Relaxed structures from a DFT study of Ga on Si's site next to a vacancy of Si in Si (Fd-3m)

They can include metastable forms and reference structures, such as a clean host or a free molecule. Learned potentials proposed many of the starting structures, and made any amorphous part.

A periodic cell (GaSi214, net moment 1 μB), relaxed in HSE06:
215
Lattice="16.3327 0 0 0 0 16.3327 0 -16.3327 0" pbc="T T T"
Si 0.672 -15.801 0.539
Si 14.29 -2.08 0.646
Si 11.572 -15.661 0.674
Si 6.143 -15.634 0.68
Si 14.3 -12.954 0.668
Si 3.388 -12.949 0.673
Si 8.855 -12.928 0.68
Si 0.677 -10.213 0.68
Si 6.113 -10.216 0.679
Si 11.569 -10.223 0.682
Si 3.394 -7.477 0.675
Si 8.836 -7.499 0.685
Si 14.268 -7.508 0.688
Si 0.589 -4.795 0.711
Si 6.12 -4.762 0.679
Si 11.534 -4.786 0.702
Si 3.439 -1.961 0.7
Si 8.843 -2.043 0.685
Si 15.664 -14.376 1.958
Si 4.76 -14.293 2.038
Si 10.214 -14.295 2.038
Si 2.037 -11.581 2.035
Si 7.484 -11.571 2.038
Si 12.939 -11.586 2.037
Si 10.208 -8.856 2.044
Si 15.649 -8.854 2.045
Si 4.754 -8.845 2.037
Si 2.025 -6.125 2.042
Si 7.479 -6.128 2.044
Si 4.765 -3.394 2.039
Si 2.032 -0.673 2.04
Si 7.486 -0.679 2.044
Si 12.943 -0.691 2.018
Si 12.919 -6.134 2.051
Si 10.193 -3.407 2.055
Si 15.614 -3.414 2.066
Si 8.853 -15.655 3.402
Si 14.3 -15.668 3.382
Si 3.388 -15.641 3.401
Si 0.675 -12.976 3.358
Si 6.123 -12.931 3.399
Si 11.574 -12.937 3.402
Si 3.396 -10.212 3.399
Si 8.844 -10.212 3.403
Si 14.292 -10.219 3.403
Si 0.677 -7.493 3.409
Si 6.116 -7.488 3.404
Si 11.564 -7.495 3.412
Si 3.394 -4.758 3.393
Si 8.836 -4.769 3.416
Si 14.268 -4.772 3.424
Si 0.677 -2.051 3.394
Si 11.579 -2.051 3.393
Si 6.129 -2.042 3.41
Si 15.656 -11.593 4.746
Si 2.037 -14.287 4.764
Si 7.486 -14.292 4.758
Si 12.942 -14.299 4.752
Si 4.764 -11.567 4.76
Si 10.21 -11.572 4.762
Si 2.039 -8.852 4.768
Si 12.933 -8.853 4.77
Si 7.484 -8.847 4.763
Si 4.754 -6.12 4.761
Si 10.208 -6.127 4.773
Si 15.649 -6.128 4.771
Si 2.036 -3.404 4.764
Si 7.485 -3.402 4.779
Si 12.921 -3.405 4.779
Si 4.752 -0.681 4.756
Si 10.221 -0.682 4.756
Si 15.655 -0.687 4.759
Si 0.679 -15.654 6.123
Si 6.119 -15.652 6.114
Si 11.58 -15.655 6.12
Si 3.399 -12.924 6.121
Si 8.847 -12.931 6.122
Si 14.295 -12.936 6.122
Si 0.676 -10.21 6.127
Si 6.124 -10.207 6.124
Si 11.568 -10.21 6.127
Si 3.396 -7.482 6.129
Si 8.844 -7.487 6.129
Si 14.292 -7.487 6.136
Si 0.677 -4.763 6.13
Si 6.113 -4.762 6.133
Si 11.569 -4.766 6.14
Si 3.396 -2.041 6.125
Si 8.863 -2.042 6.128
Si 14.294 -2.043 6.128
Si 4.763 -14.288 7.479
Si 10.215 -14.29 7.478
Si 15.654 -14.294 7.489
Si 2.041 -11.568 7.485
Si 7.488 -11.567 7.484
Si 12.936 -11.567 7.483
Si 4.764 -8.843 7.484
Si 10.21 -8.845 7.489
Si 15.656 -8.829 7.509
Si 2.037 -6.118 7.497
Si 7.484 -6.122 7.487
Si 12.939 -6.121 7.503
Si 4.752 -3.399 7.496
Si 10.224 -3.399 7.502
Si 15.655 -3.398 7.495
Si 2.039 -0.679 7.489
Si 7.488 -0.677 7.473
Si 12.938 -0.68 7.491
Si 3.405 -15.65 8.843
Si 8.846 -15.649 8.835
Si 0.683 -12.93 8.847
Si 6.124 -12.926 8.843
Si 11.572 -12.926 8.843
Si 3.399 -10.204 8.841
Si 8.847 -10.205 8.848
Si 6.123 -7.482 8.848
Si 8.855 -4.763 8.844
Si 6.131 -2.039 8.838
Si 14.294 -15.652 8.855
Si 14.295 -10.205 8.853
Si 11.574 -7.485 8.853
Si 0.675 -7.442 8.893
Si 3.388 -4.757 8.866
Si 14.3 -4.751 8.871
Si 0.68 -2.036 8.859
Si 11.59 -2.037 8.869
Si 2.049 -14.291 10.207
Si 7.492 -14.284 10.201
Si 12.928 -14.289 10.205
Si 4.763 -11.562 10.204
Si 10.215 -11.561 10.207
Si 15.654 -11.572 10.21
Si 2.037 -8.848 10.204
Si 7.486 -8.842 10.209
Si 12.942 -8.836 10.216
Si 4.76 -6.122 10.209
Si 10.214 -6.122 10.211
Si 2.035 -3.384 10.239
Si 7.496 -3.401 10.195
Si 12.957 -3.395 10.248
Si 4.777 -0.669 10.199
Si 10.201 -0.678 10.2
Si 15.655 -0.676 10.224
Si 15.664 -6.042 10.293
Si 0.696 -15.66 11.577
Si 6.135 -15.646 11.563
Si 11.546 -15.638 11.555
Si 3.405 -12.926 11.566
Si 8.846 -12.918 11.566
Si 14.294 -12.938 11.569
Si 0.679 -10.207 11.571
Si 6.119 -10.198 11.569
Si 11.58 -10.204 11.572
Si 3.388 -7.485 11.558
Si 8.853 -7.485 11.571
Si 14.3 -7.465 11.585
Si 6.143 -4.763 11.551
Si 11.572 -4.758 11.578
Si 3.422 -2.032 11.567
Si 8.846 -2.04 11.566
Si 14.315 -2.015 11.632
Si 0.672 -4.622 11.718
Si 4.777 -14.282 12.919
Si 10.201 -14.284 12.927
Si 15.655 -14.307 12.926
Si 2.039 -11.572 12.929
Si 7.488 -11.556 12.927
Si 12.938 -11.574 12.929
Si 4.752 -8.839 12.93
Si 10.221 -8.84 12.932
Si 15.655 -8.842 12.937
Si 2.032 -6.123 12.922
Si 7.486 -6.127 12.928
Si 12.943 -6.101 12.94
Si 4.795 -3.399 12.903
Si 10.2 -3.403 12.932
Si 2.077 -0.67 12.919
Si 7.488 -0.678 12.928
Si 12.89 -0.666 12.915
Si 15.673 -3.178 13.193
Si 3.439 -4.784 14.211
Si 3.422 -15.65 14.281
Si 14.315 -15.715 14.264
Si 8.846 -15.649 14.29
Si 11.59 -12.952 14.286
Si 0.68 -12.943 14.285
Si 6.131 -12.922 14.289
Si 3.396 -10.208 14.291
Si 8.863 -10.211 14.291
Si 14.294 -10.212 14.292
Si 0.677 -7.478 14.3
Si 6.129 -7.493 14.291
Si 11.579 -7.476 14.3
Si 8.843 -4.768 14.293
Si 14.29 -4.729 14.33
Si 6.132 -2.041 14.291
Si 11.558 -2.045 14.294
Si 15.673 -0.943 15.428
Si 2.035 -14.322 15.634
Si 12.957 -14.331 15.644
Si 4.752 -11.579 15.648
Si 10.224 -11.585 15.649
Si 15.655 -11.579 15.648
Si 4.765 -6.123 15.643
Si 4.795 -0.653 15.648
Si 7.496 -14.278 15.65
Si 7.485 -8.863 15.652
Si 12.921 -8.862 15.655
Si 2.036 -8.847 15.653
Si 10.193 -6.138 15.657
Si 15.614 -6.149 15.663
Si 7.486 -3.404 15.654
Si 12.879 -3.428 15.677
Si 10.2 -0.683 15.652
Ga 2.173 -3.545 15.794

A periodic cell (GaSi214, charge +1), relaxed in HSE06:
215
Lattice="16.3327 0 0 0 0 16.3327 0 -16.3327 0" pbc="T T T"
Si 0.663 -15.668 0.634
Si 6.129 -15.653 0.68
Si 11.54 -15.633 0.688
Si 3.391 -12.942 0.686
Si 8.837 -12.921 0.681
Si 14.289 -12.916 0.683
Si 0.68 -10.204 0.68
Si 6.116 -10.216 0.68
Si 11.569 -10.206 0.68
Si 3.412 -7.496 0.681
Si 8.842 -7.491 0.68
Si 14.29 -7.487 0.682
Si 0.699 -4.793 0.688
Si 6.127 -4.764 0.68
Si 11.571 -4.762 0.671
Si 3.416 -2.044 0.683
Si 8.846 -2.043 0.682
Ga 14.172 -2.161 0.8
Si 4.761 -14.296 2.036
Si 10.19 -14.271 2.045
Si 15.622 -14.321 2.013
Si 2.037 -11.571 2.036
Si 7.48 -11.565 2.042
Si 12.924 -11.563 2.048
Si 4.768 -8.853 2.042
Si 10.207 -8.846 2.042
Si 15.652 -8.846 2.043
Si 2.061 -6.143 2.045
Si 7.487 -6.125 2.042
Si 12.934 -6.117 2.037
Si 4.77 -3.409 2.048
Si 10.216 -3.398 2.037
Si 2.011 -0.71 2.013
Si 7.487 -0.681 2.043
Si 15.734 -3.43 2.069
Si 12.903 -0.598 2.069
Si 8.846 -15.652 3.403
Si 3.383 -15.648 3.381
Si 14.284 -15.633 3.432
Si 0.685 -12.949 3.381
Si 6.122 -12.931 3.402
Si 11.566 -12.926 3.406
Si 3.402 -10.211 3.402
Si 8.845 -10.207 3.403
Si 14.291 -10.206 3.403
Si 0.681 -7.487 3.403
Si 6.126 -7.487 3.403
Si 11.572 -7.481 3.399
Si 3.406 -4.767 3.406
Si 8.852 -4.761 3.399
Si 14.301 -4.762 3.401
Si 0.699 -2.049 3.431
Si 6.127 -2.042 3.403
Si 11.57 -2.032 3.401
Si 2.035 -14.298 4.758
Si 7.484 -14.292 4.763
Si 12.927 -14.271 4.781
Si 4.762 -11.571 4.763
Si 10.205 -11.567 4.766
Si 15.647 -11.581 4.752
Si 2.04 -8.849 4.763
Si 7.486 -8.847 4.765
Si 12.929 -8.846 4.764
Si 4.766 -6.127 4.766
Si 10.209 -6.124 4.763
Si 15.653 -6.129 4.768
Si 2.061 -3.405 4.781
Si 7.487 -3.403 4.764
Si 12.934 -3.398 4.755
Si 4.752 -0.685 4.751
Si 10.203 -0.68 4.768
Si 15.65 -0.683 4.766
Si 0.678 -15.655 6.125
Si 6.118 -15.652 6.118
Si 11.568 -15.652 6.125
Si 3.4 -12.932 6.121
Si 8.846 -12.931 6.126
Si 14.291 -12.921 6.135
Si 0.681 -10.215 6.118
Si 6.124 -10.208 6.124
Si 11.568 -10.207 6.126
Si 3.402 -7.487 6.126
Si 8.847 -7.485 6.124
Si 14.291 -7.491 6.13
Si 0.681 -4.764 6.125
Si 6.126 -4.765 6.126
Si 11.572 -4.761 6.12
Si 3.412 -2.042 6.135
Si 8.842 -2.041 6.13
Si 14.29 -2.043 6.125
Si 4.763 -14.292 7.483
Si 10.208 -14.292 7.488
Si 15.653 -14.29 7.486
Si 2.041 -11.57 7.483
Si 7.486 -11.569 7.486
Si 12.93 -11.565 7.492
Si 15.652 -8.853 7.491
Si 4.763 -8.847 7.486
Si 10.207 -8.847 7.486
Si 2.04 -6.124 7.487
Si 7.486 -6.126 7.486
Si 12.929 -6.125 7.484
Si 4.768 -3.403 7.491
Si 10.207 -3.403 7.484
Si 15.652 -3.404 7.484
Si 2.043 -0.68 7.486
Si 7.48 -0.68 7.491
Si 12.929 -0.681 7.484
Si 3.403 -15.651 8.845
Si 14.292 -15.653 8.843
Si 0.681 -12.93 8.845
Si 6.126 -12.93 8.845
Si 11.569 -12.931 8.849
Si 3.402 -10.207 8.845
Si 8.847 -10.208 8.847
Si 6.124 -7.486 8.847
Si 11.568 -7.487 8.845
Si 3.402 -4.763 8.849
Si 8.846 -4.765 8.845
Si 14.291 -4.764 8.845
Si 0.68 -2.041 8.843
Si 11.569 -2.042 8.845
Si 8.853 -15.652 8.853
Si 14.291 -10.216 8.855
Si 0.681 -7.48 8.853
Si 6.117 -2.041 8.855
Si 2.049 -14.284 10.201
Si 7.488 -14.292 10.208
Si 12.935 -14.296 10.21
Si 4.766 -11.567 10.205
Si 10.209 -11.571 10.21
Si 15.658 -11.579 10.218
Si 12.93 -8.853 10.204
Si 2.041 -8.844 10.208
Si 7.486 -8.847 10.208
Si 4.762 -6.124 10.21
Si 10.205 -6.127 10.206
Si 15.647 -6.113 10.219
Si 2.037 -3.397 10.21
Si 7.48 -3.403 10.204
Si 12.924 -3.409 10.202
Si 4.754 -0.675 10.217
Si 10.22 -0.685 10.22
Si 15.653 -0.68 10.203
Si 6.126 -15.651 11.569
Si 0.685 -15.647 11.552
Si 11.59 -15.647 11.588
Si 3.406 -12.927 11.566
Si 8.85 -12.932 11.571
Si 14.286 -12.941 11.58
Si 0.681 -10.206 11.569
Si 6.126 -10.207 11.569
Si 11.569 -10.21 11.57
Si 3.401 -7.483 11.571
Si 8.846 -7.487 11.57
Si 14.291 -7.496 11.56
Si 6.122 -4.763 11.57
Si 11.566 -4.767 11.565
Si 0.686 -4.743 11.587
Si 3.392 -2.047 11.58
Si 8.837 -2.042 11.56
Si 14.289 -2.044 11.555
Si 4.77 -14.284 12.923
Si 10.213 -14.298 12.937
Si 15.68 -14.305 12.945
Si 2.049 -11.562 12.923
Si 7.488 -11.57 12.931
Si 12.935 -11.571 12.935
Si 4.763 -8.844 12.931
Si 10.208 -8.849 12.931
Si 15.653 -8.847 12.929
Si 2.035 -6.12 12.937
Si 7.484 -6.124 12.931
Si 12.927 -6.143 12.91
Si 4.762 -3.397 12.935
Si 10.19 -3.405 12.91
Si 2.028 -0.653 12.944
Si 7.486 -0.68 12.929
Si 15.622 -3.376 12.959
Si 12.958 -0.711 12.96
Si 8.846 -15.655 14.294
Si 14.334 -15.664 14.305
Si 3.419 -15.647 14.287
Si 0.686 -12.913 14.286
Si 6.126 -12.93 14.29
Si 11.59 -12.948 14.286
Si 3.403 -10.206 14.29
Si 8.853 -10.214 14.29
Si 14.292 -10.204 14.292
Si 0.678 -7.487 14.294
Si 6.118 -7.48 14.29
Si 11.568 -7.487 14.29
Si 8.846 -4.764 14.29
Si 14.283 -4.793 14.272
Si 3.384 -4.743 14.286
Si 0.671 -2.002 14.302
Si 6.129 -2.041 14.292
Si 11.54 -2.049 14.272
Si 2.026 -14.306 15.625
Si 4.754 -11.579 15.647
Si 12.903 -3.429 15.57
Si 7.486 -14.29 15.652
Si 12.957 -14.319 15.683
Si 10.22 -11.581 15.657
Si 15.653 -11.564 15.652
Si 7.48 -8.853 15.652
Si 2.043 -8.847 15.651
Si 12.929 -8.846 15.652
Si 4.752 -6.113 15.657
Si 10.203 -6.129 15.652
Si 15.65 -6.128 15.654
Si 2.014 -3.376 15.683
Si 7.487 -3.404 15.652
Si 4.769 -0.68 15.652
Si 10.205 -0.683 15.654

A periodic cell (GaSi214, charge -1, net moment 2 μB), relaxed in HSE06:
215
Lattice="16.3327 0 0 0 0 16.3327 0 -16.3327 0" pbc="T T T"
Si 0.684 -15.656 0.679
Si 6.132 -15.654 0.684
Si 11.576 -15.657 0.673
Si 3.404 -12.931 0.682
Si 8.85 -12.932 0.677
Si 14.296 -12.937 0.673
Si 0.683 -10.206 0.682
Si 6.125 -10.208 0.68
Si 11.571 -10.212 0.677
Si 3.401 -7.482 0.683
Si 8.847 -7.486 0.68
Si 14.292 -7.493 0.684
Si 0.682 -4.764 0.682
Si 6.121 -4.762 0.683
Si 11.57 -4.765 0.682
Si 3.403 -2.043 0.682
Si 8.845 -2.044 0.682
Si 14.295 -2.045 0.679
Si 4.764 -14.295 2.044
Si 10.212 -14.295 2.035
Si 15.655 -14.295 2.041
Si 2.043 -11.571 2.044
Si 7.487 -11.571 2.04
Si 12.934 -11.573 2.035
Si 4.763 -8.846 2.042
Si 10.21 -8.848 2.04
Si 15.657 -8.841 2.048
Si 2.042 -6.12 2.049
Si 7.485 -6.124 2.042
Si 12.934 -6.125 2.044
Si 4.759 -3.403 2.049
Si 10.21 -3.404 2.044
Si 15.655 -3.402 2.045
Si 2.041 -0.684 2.045
Si 7.48 -0.685 2.047
Si 12.934 -0.683 2.041
Si 3.402 -15.655 3.408
Si 8.843 -15.654 3.395
Si 14.296 -15.658 3.405
Si 0.684 -12.937 3.407
Si 6.124 -12.93 3.403
Si 11.571 -12.932 3.397
Si 3.401 -10.205 3.406
Si 8.847 -10.208 3.402
Si 14.292 -10.204 3.395
Si 0.678 -7.471 3.417
Si 6.122 -7.483 3.405
Si 11.569 -7.485 3.403
Si 3.395 -4.756 3.416
Si 8.844 -4.762 3.406
Si 14.294 -4.763 3.408
Si 0.68 -2.041 3.413
Si 6.11 -2.039 3.417
Si 11.576 -2.045 3.407
Si 2.037 -14.307 4.776
Si 7.483 -14.295 4.763
Si 12.931 -14.292 4.758
Si 4.761 -11.571 4.767
Si 10.21 -11.571 4.761
Si 15.655 -11.56 4.751
Si 2.042 -8.839 4.768
Si 7.485 -8.846 4.764
Si 12.934 -8.844 4.763
Si 4.76 -6.121 4.767
Si 10.209 -6.122 4.767
Si 15.659 -6.098 4.79
Si 2.036 -3.397 4.787
Si 7.478 -3.403 4.768
Si 12.946 -3.398 4.776
Si 4.737 -0.688 4.79
Si 10.198 -0.684 4.751
Si 15.653 -0.681 4.777
Si 6.119 -15.655 6.126
Si 11.556 -15.656 6.105
Si 3.401 -12.939 6.126
Si 8.846 -12.931 6.123
Si 14.295 -12.917 6.105
Si 0.682 -10.207 6.125
Si 6.121 -10.205 6.126
Si 11.57 -10.207 6.123
Si 3.395 -7.472 6.133
Si 8.844 -7.482 6.126
Si 14.294 -7.48 6.126
Si 6.111 -4.756 6.133
Si 11.577 -4.762 6.126
Si 8.845 -2.043 6.125
Si 0.697 -15.685 6.154
Si 0.658 -4.71 6.178
Si 14.323 -2.058 6.154
Si 3.35 -2.019 6.178
Si 15.658 -14.276 7.449
Si 12.915 -0.686 7.448
Si 4.751 -14.307 7.49
Si 10.209 -14.295 7.48
Si 2.042 -11.572 7.486
Si 7.483 -11.571 7.484
Si 12.933 -11.57 7.48
Si 4.759 -8.839 7.486
Si 10.21 -8.844 7.484
Si 15.655 -8.843 7.486
Si 2.036 -6.101 7.492
Si 7.478 -6.12 7.486
Si 12.946 -6.113 7.49
Si 4.74 -3.397 7.492
Si 10.211 -3.403 7.486
Si 7.482 -0.684 7.486
Si 15.736 -3.289 7.599
Si 1.929 -0.764 7.598
Si 3.373 -15.685 8.831
Si 8.848 -15.656 8.844
Si 14.294 -15.655 8.753
Si 0.683 -12.94 8.844
Si 6.121 -12.937 8.843
Si 11.577 -12.938 8.842
Si 3.403 -10.207 8.845
Si 8.845 -10.206 8.844
Si 14.295 -10.209 8.844
Si 0.68 -7.476 8.847
Si 6.11 -7.471 8.85
Si 11.576 -7.482 8.843
Si 8.845 -4.764 8.845
Si 14.323 -4.734 8.831
Si 6.115 -2.041 8.847
Si 11.579 -2.044 8.844
Si 3.349 -4.71 8.869
Si 1.928 -3.289 10.124
Si 2.079 -14.276 10.202
Si 7.486 -14.295 10.205
Si 12.954 -14.315 10.18
Si 4.776 -11.56 10.205
Si 10.212 -11.573 10.201
Si 15.658 -11.573 10.202
Si 2.041 -8.843 10.205
Si 7.48 -8.841 10.203
Si 12.934 -8.847 10.205
Si 4.737 -6.098 10.201
Si 10.198 -6.137 10.205
Si 15.653 -6.112 10.207
Si 7.482 -3.402 10.205
Si 12.915 -3.44 10.202
Si 4.75 -0.681 10.207
Si 10.212 -0.686 10.202
Ga 15.616 -0.644 10.244
Si 0.697 -4.734 11.537
Si 3.373 -2.058 11.537
Si 0.774 -15.655 11.566
Si 6.122 -15.658 11.564
Si 11.591 -15.667 11.554
Si 14.306 -12.952 11.554
Si 3.422 -12.917 11.565
Si 8.854 -12.937 11.564
Si 0.684 -10.209 11.565
Si 6.132 -10.204 11.568
Si 11.576 -10.215 11.564
Si 3.402 -7.48 11.566
Si 8.843 -7.493 11.568
Si 14.296 -7.484 11.564
Si 6.119 -4.763 11.566
Si 11.556 -4.784 11.565
Si 14.294 -2.136 11.566
Si 8.848 -2.045 11.565
Si 4.77 -14.292 12.929
Si 10.223 -14.303 12.918
Si 15.68 -14.315 12.906
Si 2.047 -11.57 12.927
Si 7.492 -11.573 12.926
Si 12.942 -11.584 12.918
Si 10.212 -8.853 12.926
Si 4.764 -8.845 12.926
Si 15.655 -8.847 12.926
Si 2.037 -6.113 12.914
Si 7.483 -6.126 12.926
Si 12.931 -6.131 12.929
Si 4.751 -3.398 12.914
Si 10.209 -3.408 12.927
Si 15.658 -3.44 12.945
Si 2.079 -0.686 12.945
Si 7.486 -0.683 12.926
Si 12.954 -0.709 12.906
Si 3.423 -15.656 14.305
Si 8.854 -15.657 14.284
Si 14.306 -15.667 14.269
Si 0.685 -12.938 14.283
Si 6.13 -12.932 14.289
Si 11.577 -12.938 14.283
Si 3.404 -10.207 14.29
Si 8.85 -10.212 14.289
Si 14.296 -10.215 14.284
Si 0.684 -7.482 14.284
Si 6.124 -7.485 14.291
Si 11.571 -7.491 14.289
Si 3.401 -4.762 14.283
Si 8.846 -4.765 14.29
Si 14.295 -4.784 14.304
Si 0.683 -2.044 14.281
Si 6.121 -2.045 14.284
Si 11.577 -2.046 14.283
Si 7.492 -14.295 15.648
Si 12.942 -14.303 15.637
Si 10.214 -11.575 15.646
Si 15.659 -11.573 15.648
Si 12.934 -8.853 15.648
Si 7.487 -8.848 15.65
Si 2.042 -3.403 15.649
Si 10.212 -0.687 15.648
Si 15.658 -0.686 15.648
Si 2.047 -14.295 15.651
Si 4.766 -11.571 15.65
Si 2.043 -8.844 15.65
Si 4.761 -6.122 15.651
Si 10.21 -6.127 15.65
Si 15.655 -6.137 15.662
Si 7.483 -3.404 15.65
Si 12.933 -3.408 15.651
Si 4.776 -0.684 15.662

A periodic cell (GaSi214, charge +1), relaxed in HSE06:
215
Lattice="16.3327 0 0 0 0 16.3327 0 -16.3327 0" pbc="T T T"
Si 0.711 -15.682 0.653
Si 11.571 -15.658 0.675
Si 6.143 -15.633 0.684
Si 3.409 -12.925 0.687
Si 8.853 -12.927 0.681
Si 14.296 -12.933 0.675
Si 0.681 -10.207 0.682
Si 6.126 -10.207 0.681
Si 11.565 -10.215 0.681
Si 3.398 -7.478 0.676
Si 8.846 -7.487 0.681
Si 14.272 -7.504 0.684
Si 0.598 -4.792 0.708
Si 6.117 -4.76 0.676
Si 11.563 -4.77 0.687
Si 14.321 -2.072 0.653
Si 3.43 -1.96 0.708
Si 8.846 -2.043 0.682
Si 4.767 -14.288 2.045
Si 10.211 -14.293 2.042
Si 15.648 -14.311 2.021
Si 2.042 -11.568 2.042
Si 7.487 -11.568 2.043
Si 12.931 -11.572 2.042
Si 4.761 -8.843 2.039
Si 10.207 -8.849 2.043
Si 15.652 -8.848 2.043
Si 2.032 -6.124 2.04
Si 7.481 -6.122 2.039
Si 12.927 -6.129 2.045
Si 4.762 -3.393 2.04
Si 10.206 -3.403 2.042
Si 7.487 -0.681 2.043
Si 12.949 -0.677 2.021
Si 15.633 -3.411 2.071
Si 2.049 -0.662 2.071
Si 8.849 -15.654 3.403
Si 14.298 -15.66 3.397
Si 3.406 -15.633 3.421
Si 0.686 -12.943 3.391
Si 6.128 -12.929 3.406
Si 11.571 -12.933 3.402
Si 3.403 -10.207 3.404
Si 8.847 -10.209 3.404
Si 14.292 -10.211 3.403
Si 0.68 -7.491 3.408
Si 6.124 -7.485 3.402
Si 11.567 -7.489 3.406
Si 3.398 -4.76 3.395
Si 8.846 -4.765 3.404
Si 14.272 -4.767 3.421
Si 0.683 -2.044 3.406
Si 6.13 -2.042 3.408
Si 11.581 -2.047 3.391
Si 2.042 -14.283 4.774
Si 7.487 -14.293 4.765
Si 12.933 -14.294 4.761
Si 4.765 -11.568 4.765
Si 10.209 -11.57 4.764
Si 15.652 -11.576 4.758
Si 2.042 -8.853 4.769
Si 7.485 -8.847 4.764
Si 12.931 -8.849 4.765
Si 4.761 -6.122 4.759
Si 10.207 -6.126 4.765
Si 15.652 -6.126 4.765
Si 2.043 -3.405 4.765
Si 7.491 -3.403 4.769
Si 12.921 -3.403 4.774
Si 4.765 -0.681 4.765
Si 10.215 -0.681 4.758
Si 15.655 -0.684 4.765
Si 0.68 -15.652 6.125
Si 6.125 -15.654 6.127
Si 11.57 -15.654 6.123
Si 3.403 -12.927 6.131
Si 8.847 -12.931 6.125
Si 14.292 -12.931 6.123
Si 0.681 -10.214 6.131
Si 6.126 -10.209 6.125
Si 11.569 -10.209 6.125
Si 3.403 -7.487 6.124
Si 8.847 -7.488 6.125
Si 14.292 -7.486 6.127
Si 0.681 -4.765 6.124
Si 6.126 -4.765 6.124
Si 11.565 -4.765 6.131
Si 3.404 -2.042 6.124
Si 8.853 -2.042 6.131
Si 14.29 -2.042 6.125
Si 4.763 -14.293 7.489
Si 10.207 -14.292 7.485
Si 15.652 -14.292 7.485
Si 2.041 -11.578 7.494
Si 7.486 -11.57 7.487
Si 12.931 -11.568 7.485
Si 4.765 -8.849 7.485
Si 10.209 -8.847 7.487
Si 15.652 -8.841 7.493
Si 2.042 -6.126 7.484
Si 7.487 -6.126 7.485
Si 12.931 -6.125 7.489
Si 4.764 -3.403 7.484
Si 10.216 -3.403 7.494
Si 15.653 -3.403 7.482
Si 2.041 -0.682 7.482
Si 7.48 -0.681 7.493
Si 12.93 -0.68 7.485
Si 3.397 -15.658 8.85
Si 8.845 -15.654 8.848
Si 14.284 -15.646 8.841
Si 6.124 -12.933 8.849
Si 11.567 -12.928 8.845
Si 3.403 -10.214 8.843
Si 8.847 -10.209 8.848
Si 14.292 -10.206 8.848
Si 6.128 -7.489 8.845
Si 11.571 -7.486 8.849
Si 3.409 -4.77 8.841
Si 8.853 -4.764 8.843
Si 14.296 -4.759 8.85
Si 0.68 -2.042 8.842
Si 0.675 -12.94 8.857
Si 0.686 -7.475 8.859
Si 6.113 -2.047 8.859
Si 11.579 -2.037 8.857
Si 2.047 -14.303 10.22
Si 7.483 -14.294 10.211
Si 12.927 -14.288 10.205
Si 4.763 -11.572 10.209
Si 10.207 -11.568 10.209
Si 15.652 -11.568 10.208
Si 2.042 -8.858 10.199
Si 7.487 -8.849 10.209
Si 12.933 -8.844 10.211
Si 4.767 -6.129 10.205
Si 10.211 -6.125 10.209
Si 15.648 -6.104 10.227
Si 2.044 -3.406 10.194
Si 7.496 -3.403 10.199
Si 12.941 -3.409 10.22
Si 4.743 -0.677 10.227
Si 10.206 -0.68 10.208
Si 15.648 -0.677 10.192
Si 3.406 -7.504 11.55
Si 6.143 -4.767 11.55
Si 0.653 -15.667 11.584
Si 6.119 -15.66 11.576
Si 11.563 -15.646 11.562
Si 3.397 -12.933 11.574
Si 8.845 -12.931 11.57
Si 14.284 -12.924 11.562
Si 0.68 -10.209 11.568
Si 6.125 -10.211 11.57
Si 11.57 -10.206 11.57
Si 8.849 -7.486 11.57
Si 14.298 -7.481 11.576
Si 11.571 -4.759 11.574
Si 0.711 -4.736 11.599
Si 3.375 -2.073 11.598
Si 8.847 -2.042 11.568
Si 14.306 -2.015 11.584
Si 4.743 -14.311 12.926
Si 10.206 -14.292 12.93
Si 15.648 -14.275 12.926
Si 2.041 -11.566 12.931
Si 7.48 -11.576 12.93
Si 12.93 -11.568 12.93
Si 4.765 -8.848 12.93
Si 10.215 -8.841 12.93
Si 15.655 -8.848 12.933
Si 2.049 -6.155 12.911
Si 7.487 -6.126 12.93
Si 12.949 -6.104 12.926
Si 4.793 -3.411 12.911
Si 10.204 -3.403 12.931
Si 15.666 -3.36 12.944
Si 1.999 -0.694 12.943
Si 7.487 -0.684 12.933
Si 12.914 -0.677 12.926
Si 3.43 -4.791 14.209
Si 3.375 -15.682 14.322
Si 8.847 -15.652 14.291
Si 14.306 -15.667 14.264
Si 0.68 -12.926 14.291
Si 6.113 -12.942 14.296
Si 11.579 -12.94 14.286
Si 3.404 -10.207 14.292
Si 8.853 -10.215 14.291
Si 14.29 -10.209 14.291
Si 0.683 -7.489 14.294
Si 6.13 -7.491 14.291
Si 11.581 -7.475 14.296
Si 8.846 -4.765 14.292
Si 14.321 -4.737 14.322
Si 6.128 -2.044 14.294
Si 11.564 -2.042 14.291
Si 4.762 -6.124 15.643
Si 15.666 -0.694 15.609
Si 2.044 -14.278 15.655
Si 7.496 -14.283 15.653
Si 12.941 -14.303 15.658
Si 4.764 -11.568 15.652
Si 10.216 -11.578 15.652
Si 15.653 -11.566 15.652
Si 7.491 -8.853 15.652
Si 12.921 -8.858 15.653
Si 2.043 -8.848 15.654
Si 15.633 -6.155 15.66
Si 10.206 -6.126 15.653
Si 7.487 -3.405 15.654
Si 12.917 -3.406 15.655
Si 4.793 -0.662 15.66
Si 10.204 -0.682 15.652
Ga 2.162 -3.524 15.773
